Relaxed point defects in CdZn2Te3 (Cc)

Each is one defect in a periodic cell, named by the atoms that it adds and removes. Nearby atoms may have rearranged, and its site needn't be the most stable one. Unless it was free, the lattice is the bulk crystal's, which may come from another functional.

Te in place of one Cd atom (Cd15Te49Zn32, charge +2), relaxed in r2SCAN+rVV10:
96
Lattice="4.9999 0 -14.3445 -15.2271 0 -0.0127 -7.6136 13.2298 -0.0064" pbc="T T T"
Te -10.205 1.127 -14.351
Cd -2.579 1.142 -14.33
Zn -6.297 3.238 -14.294
Zn 1.158 3.336 -14.289
Zn -2.601 5.528 -14.314
Zn -10.28 5.604 -14.3
Cd -6.423 7.746 -14.33
Cd -14.034 7.76 -14.342
Zn -2.669 9.776 -14.293
Zn -10.222 9.854 -14.311
Zn -6.461 12.04 -14.302
Zn -13.917 12.144 -14.309
Te -6.305 3.193 -11.672
Te 1.271 3.18 -11.67
Te -2.688 5.536 -11.689
Te -10.296 5.559 -11.686
Te -10.128 9.793 -11.68
Te -2.504 9.773 -11.674
Te -14.096 12.123 -11.698
Te -6.522 12.147 -11.69
Te -13.957 7.839 -11.557
Te -2.542 1.228 -11.544
Te -6.344 7.848 -11.547
Te -10.143 1.229 -11.44
Cd -11.435 12.094 -10.756
Zn -7.528 1.084 -10.733
Zn -0.054 1.098 -10.728
Zn -3.818 3.368 -10.726
Zn -11.525 3.463 -10.741
Cd -7.643 5.494 -10.744
Cd -0.052 5.5 -10.744
Zn -11.473 7.742 -10.729
Zn -3.857 7.695 -10.729
Zn -15.261 9.958 -10.731
Zn -7.664 9.96 -10.724
Cd -3.908 11.996 -10.743
Te -7.765 1.085 -8.117
Te -0.144 1.082 -8.102
Te -11.377 3.432 -8.11
Te -3.769 3.446 -8.089
Te -11.558 7.702 -8.104
Te -3.945 7.708 -8.102
Te -15.183 10.05 -8.102
Te -7.575 10.051 -8.092
Te -15.212 5.394 -7.969
Te -7.593 5.396 -7.959
Te -19.018 12.014 -7.969
Te -11.417 12 -7.964
Cd -12.728 1.141 -7.204
Cd -5.086 1.14 -7.196
Zn -8.899 3.273 -7.167
Zn -1.29 3.264 -7.183
Zn -12.719 5.524 -7.184
Zn -5.095 5.527 -7.163
Cd -16.526 7.756 -7.191
Cd -8.911 7.753 -7.183
Zn -12.718 9.868 -7.152
Zn -5.108 9.87 -7.158
Zn -16.515 12.116 -7.182
Zn -8.915 12.122 -7.192
Te -8.826 3.176 -4.525
Te -1.227 3.185 -4.52
Te -12.809 5.528 -4.535
Te -5.201 5.541 -4.531
Te -12.64 9.787 -4.513
Te -5.015 9.793 -4.508
Te -16.616 12.141 -4.546
Te -9.018 12.128 -4.54
Te -12.643 1.235 -4.389
Te -5.065 1.228 -4.377
Te -16.469 7.841 -4.394
Te -8.858 7.836 -4.384
Zn -2.545 1.089 -3.677
Zn -13.982 3.353 -3.662
Cd -6.358 12.109 -3.694
Zn -10.136 1.09 -3.607
Zn -6.357 3.384 -3.588
Cd -10.155 5.472 -3.606
Cd -2.559 5.492 -3.611
Zn -13.976 7.709 -3.608
Zn -6.363 7.715 -3.603
Zn -17.766 9.974 -3.598
Zn -10.173 9.954 -3.589
Cd -13.974 12.079 -3.608
Te -10.229 1.08 -0.96
Te -2.808 1.08 -0.982
Te -13.801 3.595 -0.956
Te -14.059 7.697 -0.962
Te -6.444 7.696 -0.959
Te -6.28 3.447 -0.933
Te -17.685 10.04 -0.946
Te -10.087 10.041 -0.936
Te -17.726 5.398 -0.816
Te -10.096 5.404 -0.799
Te -21.447 11.856 -0.842
Te -13.927 11.998 -0.802

One Zn vacancy (Cd16Te48Zn31, charge -2), relaxed in r2SCAN+rVV10:
95
Lattice="4.9999 0 -14.3445 -15.2271 0 -0.0127 -7.6136 13.2298 -0.0064" pbc="T T T"
Cd -2.609 1.146 -14.347
Zn -6.435 3.26 -14.316
Zn -2.602 5.514 -14.321
Cd -14.008 7.724 -14.334
Cd -6.414 7.762 -14.34
Zn -10.206 9.881 -14.327
Zn -2.597 9.876 -14.32
Zn -14.026 12.118 -14.34
Zn -6.39 12.158 -14.316
Cd -10.208 1.137 -14.196
Zn 1.179 3.243 -14.215
Zn -10.193 5.546 -14.23
Te -6.366 3.177 -11.675
Te -10.422 5.381 -11.663
Te -2.687 5.529 -11.683
Te -10.133 9.794 -11.688
Te -2.535 9.8 -11.681
Te -14.131 12.138 -11.708
Te -6.483 12.17 -11.688
Te -2.56 1.222 -11.55
Te 1.455 3.15 -11.642
Te -10.253 1.422 -11.459
Te -13.957 7.814 -11.54
Te -6.363 7.828 -11.542
Zn -7.788 1.073 -10.808
Zn -0.024 1.2 -10.814
Zn -3.889 3.358 -10.768
Cd 0.011 5.355 -10.821
Cd -7.798 5.484 -10.821
Zn -11.396 7.62 -10.819
Zn -3.858 7.714 -10.763
Zn -15.27 9.949 -10.782
Zn -7.643 10.002 -10.784
Cd -11.481 12.085 -10.782
Cd -3.762 12.21 -10.83
Te -11.363 3.465 -8.283
Te -7.779 1.103 -8.125
Te -0.118 1.093 -8.134
Te -3.766 3.438 -8.107
Te -11.569 7.679 -8.141
Te -3.944 7.703 -8.114
Te -15.196 10.06 -8.118
Te -7.582 10.053 -8.116
Te -15.18 5.387 -7.996
Te -7.609 5.373 -7.987
Te -19.041 12.031 -8.004
Te -11.411 12.008 -7.969
Cd -5.137 1.142 -7.195
Cd -12.653 1.259 -7.235
Zn -9.031 3.269 -7.165
Zn -1.274 3.263 -7.182
Zn -12.643 5.415 -7.176
Zn -5.122 5.516 -7.192
Cd -16.503 7.729 -7.21
Cd -8.92 7.734 -7.216
Zn -12.706 9.844 -7.198
Zn -5.094 9.894 -7.188
Zn -16.544 12.151 -7.202
Zn -8.894 12.16 -7.196
Te -8.831 3.177 -4.507
Te -1.21 3.18 -4.52
Te -12.817 5.529 -4.524
Te -5.201 5.528 -4.535
Te -12.637 9.795 -4.531
Te -5.025 9.795 -4.522
Te -16.619 12.146 -4.541
Te -9.007 12.156 -4.541
Te -12.666 1.224 -4.406
Te -5.04 1.232 -4.38
Te -16.467 7.832 -4.396
Te -8.858 7.84 -4.395
Zn -10.172 1.098 -3.58
Zn -6.368 3.36 -3.555
Cd -10.169 5.474 -3.59
Cd -2.555 5.468 -3.553
Zn -13.962 7.709 -3.577
Zn -6.357 7.713 -3.582
Zn -17.771 9.968 -3.59
Zn -10.158 9.985 -3.584
Cd -13.968 12.094 -3.6
Cd -6.358 12.102 -3.586
Zn -2.539 1.11 -3.547
Zn -13.963 3.354 -3.548
Te -10.261 1.083 -0.937
Te -2.619 1.099 -0.919
Te -13.906 3.438 -0.911
Te -6.269 3.44 -0.919
Te -14.058 7.711 -0.945
Te -6.441 7.7 -0.936
Te -17.688 10.041 -0.938
Te -10.077 10.058 -0.93
Te -17.703 5.369 -0.78
Te -10.103 5.395 -0.788
Te -21.53 12.017 -0.799
Te -13.897 12.014 -0.799

One Cd vacancy (Cd15Te48Zn32, charge -2), relaxed in r2SCAN+rVV10:
95
Lattice="4.9999 0 -14.3445 -15.2271 0 -0.0127 -7.6136 13.2298 -0.0064" pbc="T T T"
Te -10.158 1.256 -11.903
Te -6.346 3.162 -11.704
Te 1.303 3.17 -11.688
Te -10.32 5.514 -11.716
Te -2.706 5.537 -11.699
Te -10.14 9.791 -11.693
Te -2.535 9.824 -11.694
Te -14.145 12.173 -11.717
Te -6.478 12.156 -11.708
Te -13.974 7.84 -11.563
Te -6.36 7.845 -11.556
Te -2.543 1.223 -11.548
Zn -7.823 1.119 -10.802
Zn -0.031 1.097 -10.753
Zn -11.389 3.24 -10.794
Zn -3.884 3.355 -10.767
Cd -7.672 5.464 -10.796
Cd -0.041 5.453 -10.769
Zn -11.461 7.686 -10.777
Zn -3.847 7.745 -10.77
Zn -15.284 9.993 -10.787
Zn -7.651 10.009 -10.768
Cd -11.504 12.093 -10.781
Cd -3.771 12.247 -10.829
Te -7.764 1.091 -8.134
Te -0.137 1.088 -8.104
Te -11.378 3.422 -8.122
Te -3.768 3.438 -8.101
Te -11.562 7.689 -8.116
Te -3.95 7.708 -8.11
Te -15.189 10.053 -8.115
Te -7.581 10.064 -8.101
Te -15.213 5.388 -7.967
Te -7.604 5.393 -7.973
Te -19.022 12.016 -8.019
Te -11.405 12.009 -7.966
Cd -12.709 1.135 -7.151
Cd -5.123 1.142 -7.161
Zn -8.915 3.252 -7.151
Zn -12.703 5.49 -7.153
Zn -5.102 5.52 -7.163
Cd -16.521 7.755 -7.18
Cd -8.908 7.759 -7.174
Zn -12.713 9.866 -7.16
Zn -5.097 9.895 -7.151
Zn -16.532 12.14 -7.186
Zn -1.295 3.251 -7.117
Zn -8.908 12.147 -7.128
Te -8.829 3.173 -4.504
Te -1.201 3.154 -4.483
Te -12.812 5.512 -4.513
Te -5.19 5.533 -4.517
Te -12.63 9.791 -4.51
Te -5.033 9.822 -4.5
Te -16.613 12.144 -4.538
Te -8.987 12.172 -4.499
Te -12.677 1.218 -4.359
Te -5.024 1.226 -4.358
Te -16.467 7.832 -4.378
Te -8.851 7.848 -4.373
Zn -10.179 1.09 -3.562
Zn -6.352 3.352 -3.556
Cd -2.531 5.447 -3.564
Cd -10.162 5.483 -3.58
Zn -13.955 7.702 -3.57
Zn -6.34 7.723 -3.566
Zn -17.78 9.972 -3.57
Zn -10.147 10.008 -3.554
Cd -13.966 12.102 -3.587
Zn -2.548 1.099 -3.409
Zn -13.957 3.362 -3.425
Cd -6.358 12.093 -3.411
Te -10.281 1.081 -0.93
Te -6.25 3.433 -0.916
Te -14.064 7.683 -0.937
Te -6.45 7.718 -0.933
Te -17.707 10.068 -0.929
Te -10.06 10.076 -0.917
Te -2.369 1.083 -0.821
Te -14.023 3.215 -0.835
Te -17.701 5.368 -0.782
Te -10.114 5.379 -0.784
Te -13.887 12.012 -0.791
Te -21.672 12.249 -0.675
Zn -19.169 12.12 -0.051
Cd -7.626 1.137 -0.022
Zn -3.734 3.136 -0.031
Zn -11.546 3.264 -0.041
Zn -15.14 5.411 -0.043
Zn -7.604 5.52 -0.013
Cd -19.01 7.731 -0.037
Cd -11.395 7.775 -0.033
Zn -15.217 9.876 -0.013
Zn -7.51 9.986 -0.035
Zn -11.351 12.252 -0.04
